Relaxed surfaces of HfCrB4 (P6/mmm)

Miller indices refer to the conventional cell with roughly a = 3.1 Å, c = 6.5 Å. A slab's termination, or an adsorbate's site, needn't be the most stable one. Unless it was free, the lattice is the bulk crystal's, which may come from another functional.

A (20-23) slab (36 B, 9 Cr and 9 Hf atoms, net moment 14.7 μB), relaxed in r2SCAN with the first 21 atoms held:
54
Lattice="3.086 0 0 1.543 15.192 0 0 0 25.5468" pbc="T T F"
B 1.543 9.006 10.905
Hf 3.086 10.961 11.071
B 1.543 12.915 11.237
B 3.086 5.084 11.615
Cr 1.543 6.81 11.638
B 3.086 8.536 11.662
B 1.543 0.705 12.04
Hf 3.086 2.659 12.206
B 1.543 4.614 12.372
B 1.543 11.975 12.75
B 3.086 0.234 12.797
Cr 3.086 13.701 12.773
B 3.086 7.595 13.175
Hf 1.543 9.55 13.341
B 3.086 11.505 13.507
B 1.543 3.674 13.885
Cr 3.086 5.4 13.908
B 1.543 7.125 13.932
B 1.543 14.486 14.31
Hf 1.543 1.249 14.476
B 3.086 3.204 14.642
B 1.543 3.52 7.596
Hf 3.086 5.366 7.671
B 3.086 3.028 8.176
Cr 1.543 1.319 8.343
B 1.543 14.901 8.331
B 3.086 10.466 8.7
Hf 1.543 12.372 8.786
B 3.086 14.316 8.778
B 1.543 6.483 9.302
B 1.543 9.955 9.291
Cr 3.086 8.232 9.437
B 3.086 2.084 9.777
Hf 1.543 4.068 9.971
B 3.086 6.017 10.052
B 3.086 13.38 10.448
B 1.543 1.634 10.547
Cr 1.543 15.111 10.574
B 3.086 10.557 14.982
Cr 1.543 12.313 14.988
B 3.086 14.048 15.1
B 1.543 6.169 15.588
Hf 3.086 8.104 15.7
B 1.543 10.116 15.761
Cr 1.543 3.995 16.081
B 3.086 5.603 16.093
B 3.086 2.292 16.256
B 1.543 1.8 16.843
B 3.086 13.195 16.797
Hf 1.543 15.087 16.767
Cr 3.086 11.09 17.059
B 1.543 12.61 17.21
B 1.543 9.301 17.405
B 3.086 9.168 17.868
